Relaxed structures: amorphous SiO2/HfO2 with an oxide layer of 75% Nd and 25% Ac

Each slab has the added oxide between SiO2 below and HfO2 above. Learned potentials melted, quenched and relaxed it. DFT then relaxed only its middle, for up to 12 steps.

A slab (Ac2Hf24Nd6O108Si24), relaxed in r2SCAN:
164
Lattice="10.5 0 0 0 10.5 0 0 0 29" pbc="T T F"
O 8.038 7.598 5.014
O 9.515 9.741 5.036
O 1.297 8.131 5.099
O 1.614 5.299 5.216
O 1.598 0.231 5.264
O 8.597 4.931 5.399
O 2.584 2.646 5.513
O 6.602 9.758 5.493
Si 8.099 9.102 5.643
Si 0.568 9.525 5.597
Si 1.216 6.733 5.94
O 4.185 0.449 5.974
O 0.085 3.268 6.011
Si 1.607 3.85 6.021
Si 8.619 6.443 5.978
Si 2.69 1.112 6.096
O 10.165 6.702 6.379
Si 9.147 3.828 6.475
O 7.977 2.748 6.641
Si 5.559 10.349 6.632
O 0.426 9.484 7.223
O 2.138 6.81 7.275
O 8.351 9.051 7.255
O 6.371 1.012 7.379
O 7.773 6.522 7.35
O 2.039 4.202 7.54
O 2.243 1.185 7.666
O 9.152 0.88 7.841
Si 7.746 1.691 7.836
O 5.19 9.317 7.864
O 9.245 4.48 7.983
Si 9.56 9.828 8.011
Si 2.451 5.575 8.288
O 4.449 2.945 8.358
Si 8.066 5.465 8.531
O 4.051 5.562 8.533
O 6.657 4.666 8.61
Si 3.23 1.893 8.797
Si 5.059 4.317 9
Si 4.653 9.693 9.342
O 7.893 2.313 9.355
O 3.999 0.659 9.475
O 9.605 9.49 9.572
O 1.624 5.296 9.672
O 3.611 8.48 9.68
O 2.28 2.64 9.821
O 8.348 6.162 9.96
O 5.845 9.572 10.389
O 10.4 3.308 10.457
Si 1.435 3.859 10.473
O 4.835 4.326 10.628
O 1.191 8.361 10.565
Si 8.854 2.696 10.655
Ac 5.628 7.103 10.947
Si 10.366 9.228 10.993
Si 2.715 8.361 11.098
O 8.091 3.981 11.288
Si 8.497 5.504 11.495
O 8.759 1.584 11.775
O 3.313 7.012 11.763
O 2.33 4.059 11.855
O 9.383 8.255 11.899
O 0.269 10.464 11.914
Si 3.99 3.771 11.999
O 3.145 9.637 11.988
O 9.965 5.762 12.122
O 4.432 2.283 12.32
O 7.337 6.112 12.414
Nd 5.347 0.108 12.499
O 6.087 8.393 12.776
Si 10.078 7.2 12.955
O 4.45 4.725 13.235
O 1.072 7.669 13.28
Hf 8.699 1.541 13.791
O 6.8 1.349 13.863
Ac 1.555 10.141 13.868
Nd 2.619 6.133 14.053
Hf 7.019 7.339 14.22
O 9.167 7.062 14.282
Nd 6.202 3.577 14.485
O 4.212 10.107 14.529
O 8.64 3.293 14.57
O 5.012 7.36 14.916
O 0.93 5.199 15.064
O 7.513 9.025 15.135
O 9.753 0.531 15.197
O 7.075 5.54 15.201
Si 4.386 8.738 15.38
O 2.329 1.317 15.51
O 2.824 8.202 15.646
Nd 9.363 5.247 15.875
O 0.455 8.835 15.912
O 5.447 2.388 16.354
Hf 8.991 9.25 16.426
Hf 3.997 1.049 16.549
O 4.907 9.435 16.731
Si 1.727 8.573 16.839
Nd 0.668 1.575 17.081
O 8.757 7.373 17.261
O 2.307 9.95 17.587
O 3.097 2.484 17.727
O 1.548 7.297 17.787
O 7.594 10.067 17.821
O 10.034 10.358 17.901
O 8.208 3.58 18.034
O 6.06 7.233 18.313
O 0.648 3.539 18.422
Hf 5.846 9.328 18.506
O 4.683 0.575 18.636
Nd 6.055 2.965 18.604
O 4.29 4.692 19.169
Hf 8.105 7.046 19.174
Hf 2.507 3.513 19.302
O 9.609 5.676 19.443
Hf 9.423 3.535 19.54
Hf 8.789 10.478 19.517
Hf 0.688 7.045 19.55
O 9.615 8.363 19.648
Hf 3.013 10.227 19.567
O 4.338 8.576 19.688
O 9.844 1.638 19.783
Hf 4.962 6.482 19.788
O 7.167 1.512 19.962
O 2.175 1.594 20.007
O 6.781 5.463 20.012
O 7.159 8.774 20.042
O 1.774 5.337 20.051
O 1.741 8.733 20.079
O 3.198 3.434 21.641
O 8.45 3.434 21.645
O 3.2 6.934 21.638
O 8.452 6.933 21.644
O 3.2 10.435 21.639
O 8.451 10.434 21.643
O 0.67 3.435 21.836
O 5.92 3.432 21.835
O 0.671 6.935 21.835
O 5.924 6.933 21.835
O 0.672 10.434 21.832
O 5.922 10.434 21.836
Hf 1.786 1.686 22.122
Hf 7.038 1.684 22.128
Hf 1.786 5.186 22.122
Hf 7.037 5.182 22.126
Hf 1.787 8.684 22.12
Hf 7.038 8.684 22.125
Hf 4.449 3.432 23.226
Hf 9.7 3.433 23.229
Hf 4.451 6.933 23.222
Hf 9.701 6.934 23.228
Hf 4.45 10.432 23.225
Hf 9.703 10.433 23.226
O 0.348 1.682 23.649
O 3.155 1.686 23.597
O 8.407 1.686 23.603
O 3.154 5.189 23.596
O 5.595 5.182 23.648
O 8.405 5.185 23.602
O 0.349 8.684 23.648
O 3.156 8.687 23.595
O 5.597 8.682 23.648
O 8.406 8.687 23.601
O 5.597 1.683 23.652
O 0.348 5.184 23.65

A slab (Ac2Hf24Nd6O108Si24), relaxed in r2SCAN:
164
Lattice="10.5 0 0 0 10.5 0 0 0 30" pbc="T T F"
O 6.117 7.909 5.545
O 3.55 8.438 5.484
O 8.722 7.001 5.716
O 0.806 8.001 5.678
O 2.307 5.9 5.925
O 5.354 0.035 6.143
Si 2.321 7.546 6.106
O 6.654 5.325 6.186
Si 4.986 8.916 6.17
Si 7.18 6.887 6.276
O 6.625 2.439 6.547
Si 10.06 7.42 6.582
O 7.717 10.283 7.011
Si 6.469 0.862 7.068
O 0.992 3.598 7.119
Si 6.401 3.985 7.128
Si 1.484 5.181 7.173
O 0.138 6.085 7.343
O 9.618 8.591 7.634
O 4.889 4.062 7.698
O 2.421 7.739 7.721
O 7.299 7.582 7.761
O 4.834 8.659 7.776
Si 8.091 9.01 7.999
O 7.447 4.266 8.328
O 2.571 5.163 8.399
Si 1.266 2.675 8.454
O 0.709 1.144 8.566
O 2.889 2.609 8.645
Si 3.432 8.661 8.571
O 2.777 10.134 8.563
O 6.251 1.048 8.692
Si 3.678 4.028 8.765
Si 1.436 10.449 9.427
O 7.91 9.6 9.494
Si 8.024 4.55 9.784
O 0.592 9.155 9.771
O 0.741 3.359 9.852
Si 6.682 0.107 9.989
O 8.876 5.868 10.017
O 8.73 3.146 10.12
O 3.51 8.095 10.096
O 4.178 4.478 10.285
O 5.56 9.538 10.42
O 6.717 4.486 10.732
O 2.039 0.508 10.811
Si 10.097 2.881 10.902
O 5.553 6.819 10.892
Nd 9.914 7.674 10.874
Si 4.82 8.257 11.039
Si 5.381 5.228 11.1
O 9.989 1.281 11.19
O 6.968 1.014 11.299
O 8.946 9.316 12.029
O 10.038 3.796 12.247
Si 9.588 0.22 12.364
Si 1.772 0.811 12.358
O 1.717 2.376 12.573
O 4.619 8.527 12.621
O 5.306 4.952 12.742
Si 7.067 1.274 12.924
O 10.497 6.379 12.876
O 3.123 0.192 13.044
O 7.987 5.304 13.034
O 0.53 0.005 13.116
O 6.677 2.841 13.201
Si 9.609 5.035 13.162
O 8.621 1.058 13.387
O 2.276 8.11 13.501
Si 6.694 4.443 13.562
Si 3.464 9.195 13.581
Ac 3.673 3.006 13.712
O 6.15 0.299 13.789
O 2.058 4.7 14.385
Hf 1.502 6.588 14.484
O 9.823 4.733 14.74
O 6.538 4.704 15.126
O 4.006 9.486 15.068
O 1.877 1.676 15.268
Hf 6.117 9.458 15.332
Hf 0.599 3.186 15.454
O 8.028 8.997 15.558
O 0.231 7.431 15.733
O 4.519 2.497 15.778
Ac 8.317 6.509 16.134
Nd 9.95 10.364 16.063
O 9.679 2.052 16.183
O 2.797 7.019 16.248
O 5.56 7.599 16.158
Nd 3.353 0.798 16.731
O 5.813 0.139 16.827
O 1.255 4.062 17.012
Si 4.238 7.256 17.064
Nd 5.681 3.835 17.218
O 1.292 9.472 17.34
Hf 1.116 7.395 17.622
O 4.474 5.848 17.891
O 7.314 5.409 18
O 9.906 6.453 17.963
O 3.939 8.452 18.189
O 8.816 10.347 18.172
O 1.505 1.463 18.365
O 3.903 2.602 18.422
Hf 6.815 0.267 18.549
Hf 1.918 3.411 18.724
O 6.713 2.304 18.826
O 1.991 5.824 18.904
O 6.765 8.935 19.296
Hf 1.379 10.184 19.363
O 0.346 8.319 19.469
Nd 9.158 2.199 19.736
O 5.211 0.419 19.813
O 0.354 3.674 19.839
O 5.484 4.362 19.945
Hf 7.03 5.703 19.889
Hf 3.807 5.783 19.953
Hf 8.932 9.2 20.011
Hf 4.861 2.422 20.143
Hf 4.693 8.893 20.116
Nd 10.439 5.88 20.169
O 10.367 0.268 20.337
O 5.471 6.998 20.253
O 2.902 0.03 20.518
O 3.06 3.853 20.518
O 8.363 7.237 20.537
O 7.882 0.384 20.593
O 8.194 4.197 20.569
O 3.025 7.537 20.621
O 4.166 2.155 22.204
O 9.415 2.153 22.203
O 4.167 5.644 22.203
O 9.416 5.65 22.202
O 4.17 9.145 22.198
O 9.422 9.147 22.202
O 1.636 2.148 22.393
O 6.887 2.15 22.397
O 1.637 5.647 22.394
O 6.888 5.647 22.399
O 1.642 9.148 22.401
O 6.892 9.146 22.391
Hf 2.753 0.399 22.683
Hf 8.005 0.4 22.679
Hf 2.757 3.899 22.685
Hf 8.005 3.899 22.685
Hf 2.756 7.397 22.681
Hf 8.008 7.397 22.684
Hf 0.167 2.148 23.788
Hf 5.418 2.148 23.79
Hf 0.17 5.647 23.788
Hf 5.419 5.646 23.791
Hf 0.169 9.147 23.79
Hf 5.421 9.145 23.782
O 1.312 0.399 24.212
O 4.122 0.4 24.154
O 6.563 0.395 24.204
O 9.37 0.402 24.155
O 1.317 3.895 24.211
O 4.123 3.905 24.163
O 6.567 3.894 24.215
O 9.374 3.905 24.16
O 1.318 7.395 24.21
O 4.126 7.398 24.153
O 6.568 7.399 24.211
O 9.376 7.4 24.16

A slab (Ac2Hf24Nd6O108Si24), relaxed in r2SCAN:
164
Lattice="10.5 0 0 0 10.5 0 0 0 30" pbc="T T F"
O 10.174 3.996 5.465
O 0.719 6.55 5.532
O 10.313 9.225 5.625
O 7.575 3.194 5.766
O 2.319 4.42 5.843
O 6.128 1.006 5.943
O 9.475 1.37 5.856
O 4.923 3.544 6.117
Si 0.816 5 6.097
Si 9.132 2.937 6.173
Si 0.765 8.012 6.236
O 2.261 8.677 6.296
Si 6.217 2.586 6.444
O 4.152 6.164 6.385
Si 10.264 0.127 6.51
O 5.412 8.695 6.519
Si 3.755 4.588 6.616
O 3.888 0.28 6.696
O 1.303 0.606 6.726
Si 5.433 10.312 6.837
Si 2.505 10.096 7.098
Si 4.936 7.294 7.262
O 0.504 5.069 7.695
O 6.242 6.45 7.709
O 9.269 3.171 7.777
O 0.287 7.834 7.78
O 9.679 10.195 7.972
O 6.409 2.52 8.069
O 8.171 8.088 8.13
O 3.454 4.271 8.18
O 6.099 10.469 8.32
Si 9.619 8.668 8.53
Si 9.75 4.507 8.562
O 4.032 7.667 8.566
O 8.523 5.543 8.689
Si 7.463 6.754 8.702
O 2.544 9.824 8.691
O 3.845 1.702 9.044
Si 6.594 1.3 9.13
Si 3.344 3.236 9.368
Si 3.234 8.668 9.527
O 1.788 2.931 9.63
O 8.09 1.182 9.768
O 10.073 4.189 10.122
O 6.851 7.035 10.131
O 9.732 8.454 10.122
O 2.099 7.877 10.282
Si 4.114 0.785 10.379
O 5.684 1.225 10.541
O 4.185 9.615 10.504
O 0.109 1.239 10.65
O 4.058 3.806 10.696
Si 1.416 2.11 10.964
Si 9.04 1.156 11.104
O 2.82 1.218 11.387
O 1.261 5.75 11.409
Si 0.176 4.552 11.607
Si 1.657 7.272 11.707
Si 9.397 8.563 11.707
O 9.132 10.19 11.892
Nd 5.806 7.511 11.985
O 1.035 3.199 12.09
Si 4.591 4.077 12.213
O 5.759 5.184 12.184
O 8.454 2.039 12.306
O 0.354 8.081 12.368
O 8.097 8.027 12.46
O 9.588 4.94 12.682
O 2.888 7.52 12.703
O 5.126 2.755 12.983
O 3.321 4.592 13.124
Ac 7.598 4.151 13.624
O 5.658 9.959 13.864
Nd 7.995 0.17 13.967
O 5.694 7.244 14.243
Nd 3.891 1.347 14.303
Si 3.293 4.622 14.743
Nd 1.868 7.989 14.743
Si 5.846 8.68 14.91
O 7.36 2.088 15.182
O 4.783 4.819 15.308
O 2.198 5.741 15.278
O 10.258 8.479 15.34
O 2.191 10.25 15.291
O 2.614 3.285 15.409
O 9.655 0.668 15.495
O 7.368 8.843 15.518
O 7.678 5.808 15.615
O 9.835 3.575 15.667
O 4.639 8.762 15.98
Hf 8.758 7.448 16.316
Hf 0.844 4.57 16.373
O 4.309 1.222 16.46
Hf 8.755 2.213 16.543
Hf 5.878 5.712 16.714
Hf 0.341 10.113 16.728
Hf 3.456 9.957 16.962
O 10.362 6.163 17.078
O 1.878 8.595 17.364
O 4.415 6.627 17.748
O 9.471 8.91 17.734
O 5.678 4.045 17.828
O 7.337 6.946 17.827
O 1.908 0.677 17.858
O 9.865 1.113 17.989
O 1.34 3.799 18.086
Nd 3.613 2.625 18.187
O 8.292 3.322 18.246
O 7.176 10.435 18.623
O 4.144 10.355 18.845
Ac 0.748 7.31 19.272
Hf 9.035 10.345 19.35
Hf 6.744 3.684 19.525
O 5.616 2.046 19.738
Nd 10.163 3.282 19.68
Hf 4.247 6.835 19.675
O 0.427 9.658 19.705
Hf 7.309 7.005 19.785
Hf 2.236 10.434 19.765
Hf 5.814 10.47 19.921
O 5.84 5.542 19.96
O 5.738 8.342 19.973
O 8.472 5.179 20.207
O 2.9 5.516 20.177
O 2.921 8.5 20.227
O 8.662 1.653 20.334
O 2.772 1.761 20.264
O 8.53 8.533 20.291
O 1.684 3.466 21.894
O 6.935 3.468 21.898
O 1.675 6.952 21.897
O 6.925 6.952 21.898
O 1.682 10.456 21.895
O 6.934 10.456 21.896
O 4.209 3.461 22.091
O 9.458 3.458 22.088
O 4.201 6.96 22.098
O 9.452 6.954 22.093
O 4.205 10.457 22.092
O 9.459 10.453 22.085
Hf 3.094 1.71 22.38
Hf 8.345 1.705 22.378
Hf 3.088 5.209 22.383
Hf 8.335 5.205 22.384
Hf 3.088 8.707 22.384
Hf 8.34 8.703 22.381
Hf 0.426 3.457 23.476
Hf 5.677 3.46 23.481
Hf 0.421 6.952 23.48
Hf 5.672 6.958 23.484
Hf 0.425 10.453 23.476
Hf 5.675 10.457 23.478
O 1.716 1.709 23.845
O 6.968 1.71 23.845
O 6.965 8.705 23.849
O 4.528 1.709 23.906
O 9.777 1.703 23.903
O 1.712 5.206 23.854
O 4.521 5.208 23.913
O 6.962 5.208 23.859
O 9.771 5.204 23.91
O 1.713 8.705 23.851
O 4.524 8.712 23.914
O 9.774 8.706 23.909

A slab (Ac2Hf24Nd6O108Si24), relaxed in r2SCAN:
164
Lattice="10.5 0 0 0 10.5 0 0 0 30" pbc="T T F"
O 3.506 0.895 5.406
O 6.03 0.002 5.533
O 8.492 1.073 5.634
O 0.724 1.404 5.556
O 3.828 8.836 5.845
Si 4.524 10.298 6.069
Si 2.151 1.126 6.289
Si 9.848 1.529 6.413
O 1.508 7.546 6.406
Si 7.138 0.727 6.479
O 4.62 3.964 6.518
O 7.426 4.479 6.462
O 1.972 4.996 6.615
O 9.909 5.659 6.696
O 9.697 3.078 6.82
Si 2.565 8.672 6.889
O 6.497 2.115 7.049
O 1.912 10.171 7.011
Si 6.124 3.7 7.121
Si 0.924 6.165 7.08
O 2.488 2.455 7.185
Si 3.104 3.962 7.185
Si 8.919 4.444 7.168
O 4.598 0.019 7.707
O 9.974 0.565 7.726
O 7.571 10.186 7.662
O 3.237 8.404 8.364
Si 8.942 10.105 8.544
O 0.801 6.593 8.649
O 6.092 4.233 8.664
O 3.309 4.565 8.65
O 8.658 4.427 8.787
O 9.435 8.549 8.779
Si 4.135 9.627 8.992
O 0.355 2.972 9.553
Si 4.719 4.443 9.625
Si 10.355 7.509 9.604
O 3.177 0.103 9.829
O 8.235 2.364 9.906
Si 9.395 3.466 9.857
O 5.296 9.045 9.958
O 9.004 10.494 10.109
Nd 2.301 2.07 10.216
O 6.309 0.89 10.408
O 9.3 6.659 10.519
O 4.306 3.178 10.554
O 4.911 5.764 10.558
O 0.933 8.119 10.68
Si 7.292 1.948 11.11
Si 5.844 10.019 11.134
O 9.345 4.133 11.39
Si 8.598 10.17 11.63
O 7.23 9.296 11.691
Si 9.685 5.691 11.761
O 0.824 5.77 11.865
Si 1.531 7.23 11.909
O 3.144 7.321 11.887
O 6.647 3.045 12.041
Si 4.418 6.222 12.069
O 8.284 1.161 12.24
O 4.847 -0.001 12.288
O 9.747 9.404 12.409
O 2.16 2.151 12.533
O 3.765 4.987 12.824
O 5.434 7.162 12.937
Nd 4.515 2.942 12.981
O 8.858 5.91 13.12
O 1.071 7.812 13.367
O 1.628 10.205 13.412
Si 0.321 9.231 13.616
Nd 4.131 8.98 13.713
Nd 8.354 3.582 13.769
Si 1.794 1.305 13.861
O 6.16 4.364 14.079
Nd 7.515 7.538 14.38
O 6.464 9.54 14.468
O 0.411 1.601 14.655
O 3.158 1.298 14.768
O 9.932 9.334 14.939
Si 5.908 4.74 15.622
O 9.149 4.265 15.725
O 6.297 6.281 15.902
O 4.264 9.182 15.931
O 4.327 4.569 16.149
O 8.282 1.219 16.169
Hf 6.818 10.383 16.222
Hf 10.262 0.487 16.271
O 6.72 3.535 16.348
O 1.515 10.089 16.522
O 5.295 1.085 16.639
O 1.733 3.971 16.583
O 7.799 8.52 16.597
Hf 3.376 0.331 16.662
Si 2.89 5.009 16.895
O 2.784 6.606 17.065
Hf 8.692 3.406 17.336
O 10.364 2.051 17.554
Ac 5.147 7.761 17.73
O 2.971 1.657 18.21
Ac 5.174 2.957 18.249
O 6.716 9.9 18.34
O 9.98 9.91 18.255
Nd 1.399 8.322 18.35
O 3.427 9.579 18.433
Hf 1.361 3.071 18.548
O 10.166 4.327 18.542
O 3.154 4.426 18.477
O 7.231 4.239 18.642
Hf 8.425 8.476 18.566
O 9.894 7.155 18.857
O 7.173 7.106 19.156
O 4.78 6.537 19.676
O 8.331 1.429 19.845
O 5.041 1.409 20.021
O 1.183 1.59 19.972
O 1.686 6.704 19.979
Hf 3.261 0.257 20.057
Hf 10.068 0.45 20.09
Hf 6.702 5.434 20.123
Hf 10.348 5.577 20.078
Hf 6.649 0.247 20.184
Hf 3.236 5.514 20.218
O 1.457 4.192 20.492
O 8.471 9.401 20.515
O 1.483 9.574 20.47
O 5.019 4.22 20.607
O 8.558 4.819 20.718
O 4.947 9.509 20.653
O 3.238 0.196 22.244
O 6.741 0.197 22.246
O 10.242 0.198 22.24
O 3.229 5.447 22.236
O 6.733 5.446 22.232
O 10.244 5.447 22.236
O 3.24 2.92 22.437
O 6.745 2.921 22.434
O 10.243 2.92 22.439
O 3.236 8.171 22.438
O 6.738 8.171 22.429
O 10.237 8.172 22.432
Hf 1.491 4.038 22.725
Hf 4.991 4.037 22.718
Hf 8.494 4.035 22.721
Hf 1.487 9.288 22.725
Hf 4.988 9.288 22.728
Hf 8.489 9.288 22.724
Hf 10.243 1.449 23.828
Hf 3.242 1.451 23.828
Hf 6.743 1.454 23.828
Hf 3.234 6.699 23.822
Hf 6.736 6.701 23.817
Hf 10.237 6.702 23.822
O 1.489 0.157 24.2
O 4.991 0.158 24.201
O 8.496 0.158 24.198
O 4.995 2.6 24.247
O 1.488 5.408 24.198
O 4.984 5.407 24.187
O 8.487 5.41 24.188
O 4.989 7.848 24.25
O 8.484 7.85 24.249
O 1.494 2.6 24.255
O 8.492 2.601 24.255
O 1.483 7.851 24.251

A slab (Ac2Hf24Nd6O108Si24), relaxed in r2SCAN:
164
Lattice="10.5 0 0 0 10.5 0 0 0 29" pbc="T T F"
O 4.682 3.587 5.047
O 3.889 1.062 5.131
O 5.248 6.187 5.125
O 7.399 4.626 5.159
O 4.439 8.883 5.221
O 2.062 2.992 5.484
Si 5.783 4.693 5.543
O 0.279 1.008 5.564
O 9.86 3.636 5.735
Si 3.622 2.554 5.77
O 8.658 9.953 5.82
O 9.553 6.292 5.893
Si 5.192 7.603 5.919
Si 4.602 10.347 5.929
O 6.201 0.14 6.096
Si 0.587 2.57 6.056
Si 8.778 4.847 6.06
O 6.732 8.081 6.196
O 0.325 8.695 6.331
Si 10.162 10.208 6.361
Si 7.301 9.563 6.599
Si 10.303 7.266 6.985
O 5.727 4.439 7.135
O 4.367 7.405 7.29
O 3.867 2.398 7.39
O 4.069 10.345 7.474
O 8.222 4.952 7.606
O 1.017 6.368 7.601
O 0.714 2.523 7.671
O 10.142 0.188 7.915
O 9.318 7.638 8.229
O 7.586 9.566 8.201
Si 6.739 4.906 8.293
Si 4.22 1.172 8.416
Si 10.347 1.604 8.683
O 5.823 1.449 8.77
Si 4.479 6.776 8.763
O 8.758 2.093 8.893
O 6.06 6.194 8.967
O 3.51 5.563 9.097
Si 8.476 8.668 9.258
Si 7.161 2.131 9.435
Nd 1.446 5.21 9.374
O 6.83 3.742 9.456
O 3.263 1.199 9.671
O 4.393 7.983 9.796
O 0.654 1.422 10.033
O 7.877 7.676 10.335
O 9.059 9.93 10.253
Si 2.12 1.621 10.712
O 7.22 1.35 10.879
O 2.117 3.279 10.876
Si 8.414 0.357 11.419
Si 4.292 8.384 11.361
O 4.918 9.838 11.546
O 8.64 4.162 11.769
O 1.235 5.497 11.751
Nd 7.412 6.139 11.838
O 2.8 8.221 11.88
O 2.315 0.963 12.117
O 9.364 1.45 12.204
Si 1.603 4.035 12.268
O 5.281 7.32 12.251
O 7.818 9.895 12.616
Si 9.213 3.048 12.74
O 0.372 3.212 12.938
O 8.94 7.334 13.202
O 2.796 3.958 13.344
O 10.36 9.469 13.325
Nd 5.117 0.464 13.366
Si 8.865 8.945 13.504
Ac 1.614 7.336 13.645
Nd 0.948 0.883 13.93
O 5.258 2.989 13.935
Si 5.259 7.186 13.953
O 6.584 6.222 14.13
O 8.505 3.002 14.186
Si 3.715 3.104 14.384
O 3.822 6.706 14.426
O 3.272 1.518 14.513
O 5.528 8.757 14.522
O 8.284 9.007 15.028
O 0.354 5.313 15.063
O 2.081 9.598 15.084
Nd 8.809 6.583 15.491
O 5.883 0.727 15.653
Nd 6.855 3.014 15.685
O 0.855 2.37 15.87
O 3.378 3.688 15.86
O 0.245 7.841 15.985
Si 1.004 9.218 16.247
Hf 6.636 9.37 16.175
Hf 1.432 4.321 16.271
O 10.468 10.469 16.331
O 6.833 7.385 16.647
O 8.188 1.53 16.831
Ac 3.559 0.925 16.985
Hf 10.137 1.66 17.299
O 7.842 4.67 17.26
O 1.9 9.392 17.617
O 1.802 5.659 17.691
O 5.131 9.636 17.695
O 0.172 3.63 17.94
O 4.917 5.182 18.038
O 7.993 9.629 18.003
Hf 6.593 6.219 18.187
O 5.773 2.288 18.338
Hf 7.323 1.064 18.67
O 3.15 2.771 18.691
O 1.012 1.278 18.847
O 8.596 6.514 18.846
Hf 8.744 4.381 19.125
O 8.768 2.325 19.18
O 0.231 7.873 19.343
Hf 4.799 3.814 19.358
Hf 1.675 6.455 19.402
Hf 1.435 3.188 19.545
O 6.434 7.713 19.537
O 3.114 7.799 19.54
Hf 8.632 8.466 19.524
Hf 1.368 9.656 19.509
Hf 4.819 8.958 19.552
O 6.771 4.706 19.884
O 0.026 4.926 20.036
O 3.256 10.358 20.012
O 2.96 4.846 20.077
O 9.948 10.104 20.051
O 6.511 10.35 20.072
O 1.416 3.678 21.66
O 4.915 3.678 21.659
O 8.41 3.68 21.662
O 1.426 8.929 21.656
O 4.927 8.928 21.661
O 8.421 8.93 21.657
O 1.419 0.958 21.85
O 4.92 0.956 21.857
O 8.419 0.96 21.854
O 1.42 6.207 21.854
O 4.922 6.207 21.856
O 8.421 6.208 21.855
Hf 3.17 5.094 22.141
Hf 6.669 5.093 22.144
Hf 10.169 5.094 22.143
Hf 3.169 10.344 22.14
Hf 6.67 10.344 22.143
Hf 10.169 10.345 22.136
Hf 1.416 2.429 23.243
Hf 4.916 2.431 23.245
Hf 8.416 2.43 23.247
Hf 1.423 7.682 23.242
Hf 4.924 7.681 23.246
Hf 8.423 7.681 23.244
O 3.165 3.729 23.617
O 6.66 3.726 23.62
O 10.162 3.725 23.616
O 3.174 8.98 23.617
O 6.675 8.977 23.619
O 10.172 8.977 23.609
O 3.164 1.286 23.666
O 6.668 1.283 23.671
O 10.168 1.282 23.667
O 3.171 6.537 23.666
O 6.674 6.534 23.671
O 10.173 6.535 23.67

A slab (Ac2Hf24Nd6O108Si24), relaxed in r2SCAN:
164
Lattice="10.5 0 0 0 10.5 0 0 0 30" pbc="T T F"
O 6.951 3.549 5.424
O 6.337 0.711 5.494
O 8.089 6.135 5.75
O 4.456 2.57 5.795
O 9.718 8.455 5.807
Si 6.037 2.273 5.936
O 7.079 8.586 5.976
O 1.895 8.942 5.958
O 0.237 0.528 6.101
Si 8.378 7.651 6.342
O 2.039 2.406 6.431
Si 7.242 4.876 6.396
Si 0.393 9.435 6.4
Si 6.135 9.835 6.415
O 3.613 6.975 6.486
O 4.548 9.423 6.466
O 5.799 5.492 6.79
Si 3.227 8.515 6.813
O 9.952 2.892 6.922
Si 0.662 1.818 7.007
Si 3.451 2.865 7.05
O 3.433 4.455 7.332
Si 4.321 5.8 7.356
O 6.229 2.314 7.533
O 8.01 4.345 7.741
O 8.595 7.397 7.929
O 6.647 10.227 7.913
O 0.296 9.447 8.013
Si 8.977 3.139 8.205
O 2.76 8.645 8.387
Si 6.831 1.205 8.534
O 3.767 2.085 8.468
O 0.946 1.65 8.618
O 8.358 1.677 8.636
O 4.397 6.359 8.853
Si 1.286 8.733 9.075
O 0.512 7.299 9.251
Si 9.357 7.492 9.376
O 9.645 3.759 9.568
O 5.761 1.295 9.81
Si 1.277 0.883 10.046
Si 4.231 1.921 9.98
O 9.109 8.916 10.15
O 8.875 6.243 10.258
O 1.542 9.738 10.282
Si 4.752 6.612 10.382
O 2.782 1.323 10.611
O 4.778 8.227 10.551
O 10.319 0.844 10.783
O 4.406 3.314 10.762
Si 9.206 4.741 10.801
O 6.179 6.081 10.921
O 3.647 5.807 11.289
Si 9.482 10.02 11.338
O 7.785 4.141 11.458
O 8.073 0.202 11.832
Si 3.984 4.341 11.931
Si 5.055 8.884 12.001
O 5.309 0.024 12.099
O 10.189 4.84 12.058
Si 6.755 5.208 12.185
O 10.226 9.252 12.538
O 6.58 8.583 12.585
O 5.362 4.539 12.824
Si 6.837 10.221 12.766
O 2.784 3.872 12.857
O 3.853 8.416 12.931
O 0.903 1.783 13.078
O 7.53 5.972 13.349
Ac 2.047 9.977 13.542
Nd 9.521 3.349 13.712
Si 2.04 2.704 13.791
Nd 9.85 7.159 13.801
O 3.207 1.687 14.248
O 6.926 0.177 14.28
O 1.41 7.824 14.566
O 7.408 3.508 14.66
O 1.138 3.545 14.841
Nd 4.173 7.022 14.851
O 9.498 5.231 15.085
Ac 5.482 2.225 15.313
Hf 7.336 5.345 15.516
O 6.35 7.205 15.507
O 3.753 9.232 15.601
O 9.355 8.272 15.766
O 5.37 4.746 16.108
Nd 7.277 9.148 16.246
O 3.063 6.552 16.694
O 6.786 0.898 16.864
O 3.846 0.981 16.948
O 9.38 2.243 16.926
Nd 0.296 4.044 16.923
Nd 0.981 7.896 16.876
O 2.866 3.643 17.095
Si 3.886 9.851 17.08
O 8.127 5.257 17.357
Hf 4.056 5.15 17.71
O 5.212 9.309 17.848
O 2.53 9.523 17.969
Hf 8.162 1.44 18.144
O 0.613 6.038 18.122
Hf 3.062 2.126 18.402
O 1.113 2.391 18.553
O 7.78 9.635 18.682
O 7.155 3.003 18.831
O 5.801 6.008 18.776
O 0.209 9.181 18.98
O 4.346 3.471 19.129
Hf 7.78 5.257 19.249
O 3.243 5.929 19.454
O 4.316 0.9 19.669
O 9.526 4.234 19.712
Hf 5.637 9.72 19.841
O 9.325 0.968 19.873
O 9.038 6.989 19.887
Hf 9.1 9.133 20.025
Hf 2.074 9.469 19.968
Hf 0.456 5.945 20.076
Hf 0.097 2.489 20.231
Hf 5.735 2.579 20.212
O 3.951 8.556 20.182
Hf 4.775 6.657 20.35
O 1.543 0.803 20.667
O 6.685 0.792 20.666
O 1.337 4.24 20.735
O 1.371 7.729 20.716
O 6.506 8.004 20.653
O 6.536 4.422 20.769
O 0.096 2.578 22.319
O 5.344 2.579 22.325
O 0.096 6.079 22.32
O 5.345 6.078 22.326
O 0.096 9.578 22.321
O 5.346 9.578 22.325
O 2.623 2.574 22.52
O 7.871 2.574 22.521
O 2.623 6.074 22.519
O 7.872 6.075 22.52
O 2.624 9.574 22.517
O 7.873 9.573 22.521
Hf 1.511 0.824 22.804
Hf 6.76 0.823 22.81
Hf 1.51 4.324 22.803
Hf 6.759 4.324 22.809
Hf 1.51 7.824 22.803
Hf 6.76 7.824 22.809
Hf 4.096 2.572 23.91
Hf 9.348 2.573 23.904
Hf 4.095 6.073 23.909
Hf 9.347 6.073 23.905
Hf 4.095 9.572 23.908
Hf 9.348 9.572 23.907
O 0.143 0.827 24.277
O 2.951 0.823 24.332
O 5.391 0.825 24.282
O 8.203 0.823 24.333
O 0.143 4.325 24.276
O 2.95 4.324 24.331
O 5.391 4.325 24.283
O 8.203 4.324 24.331
O 0.143 7.826 24.278
O 2.95 7.823 24.331
O 5.391 7.827 24.283
O 8.202 7.823 24.334
